Relaxed structures from a DFT study of these cases:
- the reaction AlCl3(py)* + pyridine(g) → AlCl3(py)2* (py = pyridine) at a top Al atom (originally bonded to 3 O) on bare α-Al2O3(0001)
- the reaction AlCl3(py)2* + 3 H* (on O) → Al vacancy holding 3 H + AlCl3(py)2(g) (py = pyridine) at a top Al atom (originally bonded to 3 O) on bare α-Al2O3(0001)
- the reaction Al* + 3 HCl(g) + 2 pyridine(g) → Al vacancy holding 3 H + AlCl3(py)2(g) (py = pyridine) at a top Al atom (originally bonded to 3 O) on bare α-Al2O3(0001)
- the etch reaction 1/2 Al2O3(s) + 3 HCl(g) + 2 pyridine(g) → AlCl3(py)2(g) + 1.5 H2O(g) (py = pyridine) of bulk Al2O3 (R-3c)
- a top Al atom (originally bonded to 3 O) carrying 3 Cl and 1 py (the surface has 3 H on its O atoms; py = pyridine) on bare α-Al2O3(0001)
- a top Al atom (originally bonded to 3 O) carrying 3 Cl and 2 py (the surface has 3 H on its O atoms; py = pyridine) on bare α-Al2O3(0001)

They can include metastable forms and reference structures, such as a clean host or a free molecule. Learned potentials proposed many of the starting structures, and made any amorphous part.

A slab (Al56C10Cl3H13N2O84), relaxed in r2SCAN+rVV10 with the first 35 atoms held:
168
Lattice="12.5758 0 0 -6.2879 10.891 0 0 0 27.5" pbc="T T F"
Al 0.001 0 6
Al 8.085 1.556 6
Al 3.594 3.112 6
Al -0.897 4.668 6
Al 7.187 6.224 6
Al 2.696 7.78 6
Al -1.796 9.335 6
O 11.002 0.59 6.137
O 1.299 1.069 6.137
O 3.871 1.453 6.137
O 6.511 2.146 6.137
O 9.383 2.625 6.137
O -0.621 3.009 6.137
O 2.019 3.702 6.137
O 4.892 4.181 6.137
O 7.464 4.565 6.137
O -2.472 5.258 6.137
O 0.401 5.737 6.137
O 2.972 6.121 6.137
O 5.612 6.814 6.137
O -4.091 7.293 6.137
O -1.519 7.677 6.137
O 1.121 8.369 6.137
O 3.994 8.848 6.137
O 6.565 9.233 6.137
O -3.37 9.925 6.137
O -0.498 10.404 6.137
O 2.074 10.789 6.137
Al 5.391 1.038 7.002
Al 0.899 2.594 7.002
Al 8.984 4.149 7.002
Al 4.492 5.705 7.002
Al 0.001 7.261 7.002
Al -4.491 8.817 7.002
Al 3.594 10.373 7.002
Al 2.701 0.523 7.283
Al 10.778 2.078 7.283
Al 6.288 3.63 7.287
Al 1.8 5.185 7.284
Al -2.694 6.738 7.282
Al 5.386 8.296 7.283
Al 0.9 9.855 7.284
O 4.266 0.052 8.293
O 6.793 0.553 8.282
O 9.598 0.924 8.276
O -0.218 1.621 8.28
O 2.295 2.117 8.277
O 5.1 2.481 8.274
O 7.87 3.182 8.277
O 10.381 3.678 8.277
O 0.608 4.05 8.281
O 3.375 4.729 8.28
O 5.89 5.227 8.275
O 8.694 5.617 8.292
O -1.114 6.288 8.278
O 1.4 6.783 8.28
O 4.204 7.16 8.28
O 6.978 7.845 8.276
O -3.081 8.35 8.286
O -0.281 8.709 8.277
O 2.488 9.388 8.286
O 5.012 9.889 8.298
O -4.78 10.269 8.288
Al 0.008 0.021 9.186
Al 8.083 1.559 9.167
Al 3.595 3.107 9.172
Al -0.905 4.671 9.168
Al 7.167 6.219 9.175
Al 2.697 7.766 9.186
Al -1.768 9.332 9.191
Al -4.484 8.817 9.509
Al 5.389 1.042 9.615
Al 0.899 2.606 9.585
Al 8.975 4.153 9.62
Al 4.486 5.699 9.61
Al 0.01 7.258 9.572
Al 3.593 10.353 9.574
O 9.2 2.511 10.443
O 8.39 0.091 10.481
O 11.183 0.454 10.476
O 1.102 0.988 10.477
O 3.865 1.666 10.469
O 6.699 2.047 10.454
O -0.629 3.223 10.461
O 2.184 3.593 10.478
O 4.708 4.067 10.458
O 7.474 4.807 10.48
O -2.293 5.149 10.479
O 0.208 5.655 10.49
O 2.967 6.334 10.465
O 5.791 6.704 10.455
O 8.308 7.255 10.501
O -1.489 7.877 10.482
O 1.284 8.249 10.494
O 3.817 8.751 10.504
O 6.645 9.403 10.546
O -3.25 9.787 10.543
O -0.702 10.292 10.467
Al 10.758 2.068 11.399
Al -2.678 6.735 11.45
Al 2.714 0.555 11.514
Al 6.283 3.638 11.464
Al 1.807 5.181 11.473
Al 5.376 8.251 11.53
Al 0.89 9.87 11.481
Al 8.089 1.582 11.745
Al 3.624 3.119 11.749
Al -0.938 4.676 11.749
Al 0.004 0.018 11.788
Al 7.141 6.192 11.759
Al 2.704 7.752 11.778
Al -1.787 9.361 11.809
Al -4.503 8.836 12.199
O 4.131 0.013 12.639
O 6.962 0.471 12.578
O 9.616 1.149 12.61
O -0.417 1.561 12.61
O 2.484 2.029 12.629
O 5.13 2.688 12.635
O 7.691 3.113 12.597
O 10.482 3.547 12.57
H 8.441 3.727 12.633
O 0.587 4.258 12.609
O 3.196 4.634 12.612
O 6.025 5.109 12.615
O 8.698 5.8 12.617
O -1.313 6.188 12.647
O 1.573 6.653 12.638
O 4.211 7.311 12.647
O 6.806 7.74 12.604
O -2.939 8.219 12.593
O -0.272 8.928 12.644
O 2.285 9.287 12.626
O 5.163 9.787 12.63
O -4.756 10.49 12.614
Al -0.002 7.261 12.653
Al 3.576 10.368 12.663
Al 0.908 2.609 12.78
Al 5.429 1.051 13.06
Al 4.476 5.674 13.079
H 10.612 3.177 13.444
H 8.799 6.325 13.417
H 7.069 4.438 14.445
H 9.499 4.835 14.64
H -0.063 3.786 15.196
H -0.644 1.332 15.348
C 0.696 3.026 15.33
H 2.284 4.471 15.292
Cl 5.806 1.219 15.364
C 0.381 1.671 15.422
C 2.023 3.429 15.398
C 7.592 4.219 15.372
Cl 4.562 5.349 15.415
C 8.956 4.441 15.491
C 1.424 0.769 15.553
C 2.716 1.248 15.64
N 3.03 2.559 15.576
H -5.036 10.593 15.563
H 3.538 0.561 15.759
Al 4.914 3.193 16.107
N 6.868 3.708 16.386
C 9.589 4.144 16.688
H -1.927 4.329 16.814
C 7.491 3.398 17.538
C 8.841 3.608 17.728
Cl 4.371 3.095 18.186
H 6.866 2.979 18.315
H 9.29 3.355 18.678

A slab (Al56C10Cl3H13N2O84), relaxed in r2SCAN+rVV10 with the first 35 atoms held:
168
Lattice="12.5758 0 0 -6.2879 10.891 0 0 0 27.5" pbc="T T F"
Al 0.001 0 6
Al 8.085 1.556 6
Al 3.594 3.112 6
Al -0.897 4.668 6
Al 7.187 6.224 6
Al 2.696 7.78 6
Al -1.796 9.335 6
O 11.002 0.59 6.137
O 1.299 1.069 6.137
O 3.871 1.453 6.137
O 6.511 2.146 6.137
O 9.383 2.625 6.137
O -0.621 3.009 6.137
O 2.019 3.702 6.137
O 4.892 4.181 6.137
O 7.464 4.565 6.137
O -2.472 5.258 6.137
O 0.401 5.737 6.137
O 2.972 6.121 6.137
O 5.612 6.814 6.137
O -4.091 7.293 6.137
O -1.519 7.677 6.137
O 1.121 8.369 6.137
O 3.994 8.848 6.137
O 6.565 9.233 6.137
O -3.37 9.925 6.137
O -0.498 10.404 6.137
O 2.074 10.789 6.137
Al 5.391 1.038 7.002
Al 0.899 2.594 7.002
Al 8.984 4.149 7.002
Al 4.492 5.705 7.002
Al 0.001 7.261 7.002
Al -4.491 8.817 7.002
Al 3.594 10.373 7.002
Al 2.7 0.523 7.284
Al 10.778 2.077 7.284
Al 6.287 3.629 7.286
Al 1.8 5.186 7.283
Al -2.693 6.738 7.281
Al 5.387 8.296 7.284
Al 0.9 9.856 7.284
O 4.265 0.051 8.292
O 6.792 0.554 8.282
O 9.597 0.929 8.28
O -0.22 1.621 8.28
O 2.293 2.115 8.274
O 5.098 2.48 8.274
O 7.871 3.181 8.281
O 10.38 3.676 8.277
O 0.608 4.05 8.277
O 3.376 4.732 8.275
O 5.89 5.225 8.274
O 8.693 5.615 8.291
O -1.112 6.289 8.274
O 1.403 6.788 8.278
O 4.207 7.162 8.28
O 6.98 7.841 8.279
O -3.082 8.346 8.289
O -0.281 8.711 8.276
O 2.488 9.393 8.287
O 5.012 9.892 8.299
O -4.781 10.264 8.288
Al 0.007 0.023 9.188
Al 8.082 1.56 9.171
Al 3.589 3.108 9.167
Al -0.904 4.669 9.16
Al 7.166 6.213 9.174
Al 2.701 7.772 9.186
Al -1.77 9.333 9.189
Al -4.486 8.811 9.515
Al 5.383 1.041 9.614
Al 0.898 2.602 9.593
Al 8.978 4.154 9.618
Al 4.485 5.702 9.606
Al 0.016 7.263 9.567
Al 3.597 10.364 9.579
O 4.701 4.065 10.448
O 8.387 0.102 10.483
O 11.178 0.46 10.491
O 1.103 0.975 10.469
O 3.858 1.661 10.468
O 6.693 2.049 10.454
O 9.2 2.528 10.472
O -0.622 3.228 10.461
O 2.193 3.596 10.462
O 7.47 4.796 10.481
O -2.286 5.158 10.465
O 0.223 5.661 10.478
O 2.972 6.341 10.46
O 5.795 6.701 10.454
O 8.312 7.235 10.511
O -1.485 7.88 10.476
O 1.283 8.256 10.495
O 3.819 8.756 10.503
O -3.25 9.778 10.544
O -0.704 10.294 10.469
O 6.644 9.393 10.552
Al 6.241 3.63 11.448
Al -2.662 6.735 11.432
Al 2.701 0.552 11.514
Al 10.759 2.098 11.463
Al 1.826 5.186 11.464
Al 5.383 8.25 11.53
Al 0.889 9.879 11.484
Al 8.09 1.596 11.745
Al 3.594 3.115 11.744
Al -0.882 4.684 11.725
Al 0.003 0.023 11.786
Al 7.145 6.179 11.757
Al 2.711 7.763 11.777
Al -1.793 9.354 11.805
Al -4.503 8.828 12.221
O 4.115 0.001 12.637
O 6.954 0.486 12.582
O 9.601 1.162 12.628
O -0.412 1.563 12.609
O 2.459 2.027 12.629
O 5.091 2.683 12.633
O 7.615 3.095 12.613
O -1.983 3.579 12.638
O 0.627 4.265 12.591
O 3.206 4.641 12.598
O 6.026 5.1 12.611
O 8.721 5.702 12.612
O -1.298 6.193 12.623
O 1.583 6.661 12.635
Al 0.009 7.271 12.645
O 4.217 7.314 12.641
O 6.816 7.718 12.612
O -2.94 8.195 12.59
O -0.274 8.935 12.646
O 2.289 9.301 12.623
O 5.166 9.785 12.633
O -4.761 10.484 12.619
H 9.778 4.094 12.674
Al 3.583 10.382 12.653
H 8.119 3.891 12.809
Al 0.893 2.617 12.858
Al 5.407 1.048 13.046
Al 4.483 5.677 13.076
H 8.855 6.141 13.459
H 7.701 2.603 14.812
H 9.922 3.614 14.868
H -0.112 3.767 15.103
H 2.234 4.475 15.206
H -0.676 1.326 15.328
C 0.654 3.024 15.29
Cl 5.725 1.203 15.373
C 0.344 1.671 15.431
C 1.979 3.439 15.371
Cl 4.443 5.39 15.397
C 7.89 3.433 15.472
C 9.15 4.011 15.518
C 1.39 0.788 15.645
N 2.988 2.588 15.619
H -5.062 10.612 15.709
C 2.675 1.282 15.753
H 3.494 0.608 15.942
Al 4.92 3.22 16.05
N 6.856 3.895 16.192
C 9.357 5.103 16.342
H -2.253 5.593 16.381
C 7.071 4.945 17.011
C 8.297 5.568 17.112
H 6.222 5.281 17.588
H 8.407 6.414 17.777
Cl 4.573 3.129 18.163

A slab (Al56C10Cl3H13N2O84), relaxed in r2SCAN+rVV10 with the first 35 atoms held:
168
Lattice="12.5758 0 0 -6.2879 10.891 0 0 0 27.5" pbc="T T F"
Al 0.001 0 6
Al 8.085 1.556 6
Al 3.594 3.112 6
Al -0.897 4.668 6
Al 7.187 6.224 6
Al 2.696 7.78 6
Al -1.796 9.335 6
O 11.002 0.59 6.137
O 1.299 1.069 6.137
O 3.871 1.453 6.137
O 6.511 2.146 6.137
O 9.383 2.625 6.137
O -0.621 3.009 6.137
O 2.019 3.702 6.137
O 4.892 4.181 6.137
O 7.464 4.565 6.137
O -2.472 5.258 6.137
O 0.401 5.737 6.137
O 2.972 6.121 6.137
O 5.612 6.814 6.137
O -4.091 7.293 6.137
O -1.519 7.677 6.137
O 1.121 8.369 6.137
O 3.994 8.848 6.137
O 6.565 9.233 6.137
O -3.37 9.925 6.137
O -0.498 10.404 6.137
O 2.074 10.789 6.137
Al 5.391 1.038 7.002
Al 0.899 2.594 7.002
Al 8.984 4.149 7.002
Al 4.492 5.705 7.002
Al 0.001 7.261 7.002
Al -4.491 8.817 7.002
Al 3.594 10.373 7.002
Al 2.7 0.523 7.283
Al 10.778 2.077 7.284
Al 6.287 3.628 7.286
Al 1.8 5.186 7.282
Al -2.693 6.738 7.28
Al 5.386 8.297 7.283
Al 0.901 9.856 7.284
O 4.264 0.051 8.292
O 6.791 0.555 8.283
O 9.597 0.929 8.282
O -0.22 1.622 8.279
O 2.294 2.116 8.273
O 5.098 2.481 8.274
O 7.871 3.18 8.283
O 10.379 3.676 8.277
O 0.608 4.05 8.277
O 3.376 4.732 8.276
O 5.891 5.225 8.275
O 8.693 5.614 8.291
O -1.112 6.289 8.274
O 1.403 6.788 8.278
O 4.207 7.161 8.281
O 6.979 7.841 8.279
O -3.082 8.347 8.288
O -0.28 8.711 8.275
O 2.489 9.392 8.288
O 5.013 9.891 8.299
O -4.782 10.264 8.288
Al 0.006 0.026 9.186
Al 8.081 1.558 9.176
Al 3.59 3.108 9.167
Al -0.904 4.669 9.159
Al 7.167 6.213 9.172
Al 2.701 7.773 9.186
Al -1.768 9.332 9.188
Al -4.487 8.812 9.511
Al 5.383 1.041 9.615
Al 0.898 2.603 9.592
Al 8.977 4.151 9.619
Al 4.486 5.701 9.605
Al 0.017 7.264 9.567
Al 3.597 10.364 9.58
O 8.386 0.1 10.483
O 11.181 0.458 10.487
O 1.103 0.975 10.467
O 3.856 1.662 10.466
O 6.694 2.049 10.456
O 9.197 2.529 10.478
O -0.624 3.228 10.461
O 2.193 3.598 10.462
O 4.702 4.068 10.452
O 7.471 4.795 10.487
O -2.288 5.158 10.465
O 0.221 5.661 10.476
O 2.972 6.341 10.462
O 5.794 6.699 10.456
O 8.311 7.236 10.505
O -1.486 7.881 10.472
O 1.285 8.256 10.495
O 3.82 8.754 10.505
O -3.254 9.778 10.547
O -0.706 10.293 10.468
O 6.647 9.39 10.555
Al -2.66 6.737 11.422
Al 2.701 0.555 11.515
Al 10.757 2.097 11.466
Al 6.244 3.625 11.452
Al 1.825 5.187 11.463
Al 5.381 8.25 11.533
Al 0.888 9.879 11.484
Al 3.595 3.116 11.743
Al -0.885 4.684 11.723
Al 0.002 0.023 11.784
Al 8.088 1.592 11.758
Al 7.145 6.182 11.751
Al 2.71 7.763 11.778
Al -1.793 9.358 11.807
Al -4.505 8.834 12.205
O 4.117 0.006 12.637
O 6.949 0.479 12.582
O 9.605 1.157 12.623
O -0.411 1.561 12.602
O 2.457 2.03 12.626
O 5.093 2.683 12.626
O 7.612 3.088 12.633
O -1.971 3.575 12.646
O 0.627 4.269 12.585
O 3.204 4.64 12.604
O 6.031 5.102 12.62
O 8.717 5.724 12.624
O -1.302 6.194 12.622
O 1.581 6.661 12.636
O 4.217 7.312 12.647
O 6.819 7.72 12.61
O -2.944 8.196 12.585
O -0.276 8.933 12.645
O 2.288 9.298 12.625
O 5.166 9.784 12.634
O -4.761 10.486 12.618
H 9.789 4.08 12.712
Al 0.007 7.269 12.656
Al 3.583 10.379 12.665
Al 0.889 2.621 12.848
H 8.159 3.861 12.788
Al 5.409 1.053 13.057
Al 4.481 5.674 13.075
H 8.844 6.249 13.423
H 7.035 4.49 14.574
H 9.505 4.735 14.804
H -0.137 3.839 15.075
H 2.226 4.503 15.237
H -0.75 1.414 15.268
C 0.615 3.083 15.268
Cl 5.696 1.209 15.376
C 0.278 1.732 15.379
C 1.946 3.468 15.367
Cl 4.536 5.337 15.421
C 7.549 4.186 15.481
C 1.305 0.819 15.569
N 2.935 2.587 15.592
C 8.921 4.325 15.617
H -5.171 10.647 15.602
C 2.601 1.283 15.682
H 3.411 0.59 15.841
Al 4.829 3.189 16.134
N 6.793 3.648 16.456
C 9.532 3.913 16.791
H -1.974 4.02 16.922
C 7.391 3.235 17.589
C 8.75 3.359 17.794
Cl 4.26 3.098 18.207
H 6.742 2.802 18.336
H 9.179 3.021 18.727

A molecule (AlC10Cl3H10N2), relaxed in r2SCAN+rVV10:
26
AlC10Cl3H10N2
Al 0.045 0.104 -0.03
Cl -0.261 1.792 1.302
Cl 1.164 0.355 -1.873
Cl -0.774 -1.846 0.484
N 1.849 -0.454 0.92
C 2.462 -1.546 0.436
C 3.651 -2.024 0.953
C 4.239 -1.352 2.016
C 3.609 -0.225 2.517
C 2.418 0.192 1.944
H 1.968 -2.039 -0.391
H 4.101 -2.909 0.524
H 5.17 -1.702 2.444
H 4.025 0.334 3.344
H 1.887 1.065 2.299
N -1.794 0.582 -0.956
C -2.884 0.534 -0.174
C -4.149 0.831 -0.64
C -4.307 1.194 -1.971
C -3.185 1.246 -2.781
C -1.948 0.933 -2.239
H -2.715 0.244 0.855
H -4.993 0.776 0.035
H -5.286 1.433 -2.366
H -3.253 1.524 -3.824
H -1.042 0.958 -2.828
